Relaxed structures: I4/mmm Gd2BiO2(101) on Pbca HfO2(010)

3 cells of Gd2BiO2(101) on 3 of HfO2(010), with [11-1] along [10-1]; the film is strained by −0.4% and −3.4% in the plane and +2.3% along its normal. The learned potential PET-MAD placed the film on the substrate, for up to three pairs of terminations. DFT then relaxed up to 6 Å on each side of the interface, with the rest of the substrate held and the rest of the film rigid, and the same atoms of each slab alone.

The strained slab of I4/mmm Gd2BiO2(101) alone (12 Bi, 24 Gd and 24 O atoms), relaxed in r2SCAN+rVV10:
60
Lattice="5.037 5.2138 0 -10.074 5.2138 0 0 0 26.88" pbc="T T F"
O 3.281 5.453 6.649
O -0.077 7.191 6.649
O -3.435 8.929 6.649
Gd 1.141 5.425 7.112
Gd -2.217 7.163 7.112
Gd -5.575 8.901 7.112
Gd -1.012 1.653 8.332
Gd -4.37 3.39 8.332
Gd -7.728 5.128 8.332
O 1.839 6.761 8.626
O -1.519 8.499 8.626
O -4.877 10.237 8.626
Bi 1.942 3.062 9.243
Bi -1.416 4.8 9.244
Bi -4.774 6.538 9.244
O -1.243 1.195 10.482
O -4.601 2.933 10.482
O -7.959 4.671 10.482
Gd 1.595 6.277 10.878
Gd -1.763 8.015 10.878
Gd -5.121 9.753 10.878
Gd -0.482 2.676 12.064
Gd -3.84 4.413 12.064
Gd -7.198 6.151 12.064
O 0.695 0.81 12.379
O -2.663 2.548 12.379
O -6.021 4.286 12.379
Bi 2.522 4.111 13.326
Bi -0.836 5.849 13.326
Bi -4.194 7.587 13.326
O -0.686 2.199 14.268
O -4.044 3.937 14.268
O -7.402 5.675 14.268
Gd -2.866 2.071 14.585
Gd -6.224 3.809 14.585
Gd -9.582 5.547 14.585
Gd 0.043 3.585 15.823
Gd -3.316 5.323 15.823
Gd -6.674 7.061 15.823
O 1.217 1.748 16.147
O -2.141 3.486 16.147
O -5.499 5.224 16.147
Bi 3.018 4.995 17.141
Bi -0.34 6.733 17.141
Bi -3.698 8.471 17.141
O -0.181 3.15 18.017
O -3.539 4.888 18.017
O -6.897 6.626 18.017
Gd 0.98 1.291 18.323
Gd -2.378 3.029 18.323
Gd -5.736 4.767 18.323
Gd 0.401 4.256 19.775
Gd -2.957 5.994 19.775
Gd -6.315 7.732 19.775
O 1.626 2.511 20.044
O -1.732 4.249 20.044
O -5.09 5.987 20.044
Bi 3.389 5.692 20.182
Bi 0.031 7.43 20.182
Bi -3.327 9.168 20.182

The strained slab of I4/mmm Gd2BiO2(101) alone (12 Bi, 24 Gd and 24 O atoms), relaxed in r2SCAN+rVV10:
60
Lattice="5.037 5.2138 0 -10.074 5.2138 0 0 0 26.88" pbc="T T F"
Gd -1.429 1.817 6.634
Gd -4.787 3.555 6.634
O 4.807 5.229 6.636
Gd -8.145 5.293 6.634
O 1.449 6.967 6.636
O -1.909 8.705 6.636
Bi 1.468 3.137 7.735
Bi -1.89 4.875 7.735
Bi -5.248 6.613 7.735
O -1.768 1.165 8.641
O -5.126 2.903 8.641
O -8.484 4.641 8.641
Gd 1.069 6.247 8.813
Gd -2.289 7.985 8.813
Gd -5.647 9.723 8.813
Gd -1.049 2.54 10.285
Gd -4.407 4.278 10.285
Gd -7.765 6.016 10.285
O 0.09 0.631 10.561
O -3.268 2.369 10.561
O -6.626 4.107 10.561
Bi 1.925 3.988 11.582
Bi -1.433 5.726 11.582
Bi -4.791 7.464 11.582
O -1.303 2.053 12.466
O -4.661 3.791 12.466
O -8.019 5.529 12.466
Gd -0.126 0.187 12.783
Gd -3.484 1.925 12.783
Gd -6.842 3.663 12.783
Gd -0.587 3.457 14.08
Gd -3.945 5.195 14.08
Gd -7.303 6.933 14.08
O 0.59 1.591 14.395
O -2.768 3.329 14.395
O -6.126 5.067 14.395
Bi 2.416 4.892 15.342
Bi -0.942 6.63 15.342
Bi -4.3 8.368 15.342
O -0.812 2.999 16.271
O -4.17 4.737 16.271
O -7.528 6.474 16.271
Gd 0.33 1.105 16.507
Gd -3.028 2.843 16.507
Gd -6.386 4.581 16.507
Gd -0.145 4.276 17.988
Gd -3.503 6.014 17.988
Gd -6.861 7.752 17.988
O 1.03 2.438 18.17
O -2.329 4.176 18.17
O -5.686 5.914 18.17
Bi 2.809 5.659 18.917
Bi -0.549 7.397 18.917
Bi -3.907 9.135 18.917
Gd 0.679 1.761 20.127
Gd -2.679 3.499 20.127
Gd -6.037 5.237 20.127
O -0.542 3.521 20.168
O -3.9 5.259 20.168
O -7.258 6.997 20.168

The interface (12 Bi, 24 Gd, 48 Hf and 120 O atoms), relaxed in r2SCAN+rVV10:
204
Lattice="5.037 5.2138 0 -10.074 5.2138 0 0 0 48" pbc="T T F"
O -2.98 3.417 6.67
O 2.057 3.417 6.67
O -5.501 4.408 6.673
O -0.464 4.408 6.673
O -2.98 8.63 6.67
O -5.501 9.621 6.673
Hf -1.346 2.945 7.678
Hf -8.902 4.876 7.678
Hf -3.865 4.876 7.678
Hf 1.172 4.876 7.678
Hf -6.383 8.159 7.678
Hf -1.346 8.159 7.678
O -0.033 1.41 8.486
O -7.588 6.411 8.486
O -2.551 6.411 8.486
O 2.486 6.411 8.486
O -5.07 6.624 8.486
O -0.033 6.624 8.486
O -7.517 3.921 9.099
O -4.999 3.901 9.099
O -2.48 3.921 9.099
O 0.038 3.9 9.099
O 2.557 3.92 9.099
O -4.999 9.114 9.099
Hf -3.766 2.375 9.934
Hf 1.271 2.375 9.934
Hf -6.284 5.445 9.934
Hf -1.247 5.445 9.934
Hf 3.79 5.445 9.934
Hf -3.766 7.589 9.934
O 0.634 0.657 10.877
O -1.885 1.951 10.878
O -4.403 5.871 10.877
O 0.634 5.871 10.877
O -6.922 7.165 10.878
O -1.885 7.165 10.878
O -4.382 3.249 11.692
O 0.655 3.249 11.692
O -6.901 4.573 11.692
O -1.864 4.573 11.692
O 3.173 4.573 11.692
O -4.382 8.463 11.692
Hf -1.23 2.79 12.633
Hf -8.786 5.031 12.633
Hf -3.749 5.031 12.633
Hf 1.288 5.031 12.633
Hf -6.267 8.004 12.633
Hf -1.23 8.004 12.633
O -0.012 1.242 13.547
O -2.531 1.365 13.547
O -5.049 6.456 13.547
O -0.012 6.456 13.547
O -7.568 6.579 13.547
O -2.531 6.578 13.547
O -2.506 3.849 14.016
O 2.531 3.849 14.016
O -5.025 3.972 14.016
O 0.012 3.972 14.016
O -2.506 9.063 14.016
O -5.025 9.185 14.016
Hf -3.807 2.424 14.93
Hf 1.23 2.424 14.93
Hf -6.325 5.397 14.93
Hf -1.288 5.397 14.93
Hf 3.749 5.397 14.93
Hf -3.807 7.638 14.93
O -0.662 1.962 15.864
O -8.218 5.859 15.864
O -3.181 5.859 15.864
O 1.856 5.859 15.864
O -5.699 7.176 15.864
O -0.662 7.176 15.864
O -3.181 3.252 16.683
O 1.856 3.252 16.683
O -5.699 4.569 16.683
O -0.662 4.569 16.683
O 4.375 4.569 16.683
O -3.181 8.466 16.683
Hf -1.288 2.79 17.617
Hf -8.844 5.031 17.617
Hf -3.807 5.031 17.617
Hf 1.23 5.031 17.617
Hf -6.325 8.004 17.617
Hf -1.288 8.004 17.617
O 0.012 1.365 18.531
O -7.543 6.456 18.531
O -2.506 6.456 18.531
O 2.531 6.456 18.531
O -5.025 6.579 18.531
O 0.012 6.578 18.531
O -5.049 3.849 19
O -0.012 3.849 19
O -7.568 3.972 19
O -2.531 3.972 19
O 2.506 3.972 19
O -5.049 9.063 19
Hf -3.749 2.424 19.914
Hf 1.288 2.424 19.914
Hf -6.267 5.397 19.914
Hf -1.23 5.397 19.914
Hf 3.807 5.397 19.914
Hf -3.749 7.638 19.914
O -1.836 1.974 20.849
O -4.359 5.848 20.841
O 0.668 5.844 20.834
O -9.409 5.857 20.847
O -6.887 7.182 20.834
O -1.873 7.168 20.861
O -4.383 3.249 21.664
O 0.661 3.248 21.68
O -6.905 4.561 21.682
O -1.847 4.559 21.679
O 3.168 4.563 21.654
O -4.397 8.482 21.667
Hf -1.207 2.812 22.632
Hf -8.82 5.023 22.6
Hf -3.712 4.997 22.589
Hf 1.26 4.993 22.613
Hf -6.294 8.05 22.581
Hf -1.258 7.98 22.615
O -2.472 1.307 23.42
O -5 6.503 23.41
O 0.028 6.476 23.413
O -7.544 6.561 23.423
O 0.031 1.285 23.507
O -2.497 6.504 23.55
O 2.52 3.842 24.009
O -5.051 4.004 23.982
O -2.563 8.998 24.008
O -2.538 3.777 24.059
O -0.012 4.014 24.087
O -5.057 9.214 24.056
Hf -6.386 5.454 24.701
Hf -3.885 2.289 24.768
Hf -3.886 7.515 24.831
Hf 3.729 5.529 24.852
Hf 1.279 2.423 25.033
Hf -1.343 5.396 25.158
O 1.967 5.957 25.744
O -5.703 7.064 25.738
O -0.603 7.144 25.73
O -8.032 5.889 25.796
O -3.255 5.878 25.843
O -0.552 1.919 25.859
O 1.694 3.113 26.94
O -1.281 4.72 27.12
Gd -6.884 6.752 27.702
Bi -1.524 8.561 27.793
Gd -0.301 2.925 27.921
Gd -3.498 4.925 27.872
Bi -9.647 5.015 28.115
O -4.804 6.533 28.136
Bi 1.784 6.884 28.057
Gd 2.534 4.355 29.839
Gd -0.758 6.028 29.798
Gd -4.231 7.652 29.816
O 0.294 4.04 29.863
O -2.927 5.734 29.913
O -6.583 7.615 29.901
Bi -6.35 3.947 30.993
Bi -3.005 2.227 31.13
Bi 0.361 0.411 31.165
O 2.174 3.717 31.927
O -1.12 5.429 31.92
O -4.549 7.099 31.949
Gd -6.752 7.039 32.148
Gd -0.01 3.551 32.182
Gd -3.329 5.274 32.176
Gd 2.903 5.07 33.556
Gd -0.455 6.808 33.556
Gd -3.813 8.546 33.556
O 0.722 4.943 33.872
O -2.636 6.681 33.872
O -5.994 8.419 33.872
Bi 0.87 1.292 34.819
Bi -2.488 3.03 34.819
Bi -5.846 4.768 34.819
O 2.699 4.594 35.761
O -0.659 6.332 35.761
O -4.017 8.07 35.761
Gd 0.519 4.466 36.077
Gd -2.839 6.204 36.077
Gd -6.197 7.942 36.077
Gd -1.578 0.829 37.223
Gd -4.936 2.567 37.223
Gd -8.294 4.305 37.223
O 1.279 5.947 37.635
O -2.079 7.684 37.635
O -5.437 9.422 37.635
Bi 1.454 2.353 38.864
Bi -1.904 4.091 38.864
Bi -5.262 5.829 38.864
O 3.234 5.595 39.482
O -0.124 7.333 39.482
O -3.482 9.071 39.482
Gd 1.064 5.522 39.761
Gd -2.294 7.26 39.761
Gd -5.652 8.998 39.761
Gd -1.118 1.693 40.972
Gd -4.476 3.431 40.972
Gd -7.834 5.169 40.972
O -3.239 1.707 41.437
O -6.597 3.445 41.437
O -9.955 5.183 41.437

The strained slab of I4/mmm Gd2BiO2(101) alone (12 Bi, 24 Gd and 24 O atoms), relaxed in r2SCAN+rVV10:
60
Lattice="5.037 5.2138 0 -10.074 5.2138 0 0 0 26.88" pbc="T T F"
Bi 1.691 6.589 6.562
Bi -1.664 8.332 6.558
Bi -5 10.059 6.558
O 1.792 2.87 6.723
O -1.561 4.593 6.731
O -4.909 6.336 6.722
Gd -0.352 2.824 6.984
Gd -3.707 4.564 6.983
Gd -7.056 6.321 6.955
Gd 2.446 4.081 8.484
Gd -0.909 5.817 8.486
Gd -4.269 7.553 8.486
O 0.23 3.917 8.796
O -3.127 5.654 8.796
O -6.487 7.393 8.787
Bi -2.968 2.066 9.691
Bi -6.332 3.808 9.665
Bi -9.677 5.539 9.665
O 2.187 3.579 10.697
O -1.172 5.318 10.7
O -4.532 7.054 10.701
Gd -0.015 3.446 10.978
Gd -3.372 5.184 10.978
Gd -6.731 6.923 10.973
Gd 2.91 4.986 12.282
Gd -0.448 6.724 12.282
Gd -3.806 8.462 12.282
O 0.729 4.859 12.598
O -2.629 6.597 12.598
O -5.987 8.335 12.598
Bi 0.876 1.208 13.545
Bi -2.482 2.946 13.545
Bi -5.84 4.684 13.545
O 2.705 4.51 14.487
O -0.653 6.248 14.487
O -4.01 7.986 14.487
Gd 0.525 4.382 14.803
Gd -2.833 6.12 14.803
Gd -6.191 7.858 14.803
Gd 3.466 5.959 15.948
Gd 0.108 7.697 15.948
Gd -3.25 9.435 15.948
O 1.285 5.862 16.361
O -2.073 7.6 16.361
O -5.431 9.338 16.361
Bi 1.46 2.269 17.59
Bi -1.898 4.007 17.59
Bi -5.256 5.745 17.59
O 3.24 5.511 18.208
O -0.118 7.249 18.208
O -3.476 8.987 18.208
Gd 1.07 5.438 18.486
Gd -2.288 7.176 18.486
Gd -5.646 8.914 18.486
Gd -1.111 1.609 19.698
Gd -4.469 3.347 19.698
Gd -7.827 5.085 19.698
O 1.804 6.836 20.163
O -1.554 8.574 20.163
O -4.912 10.312 20.163
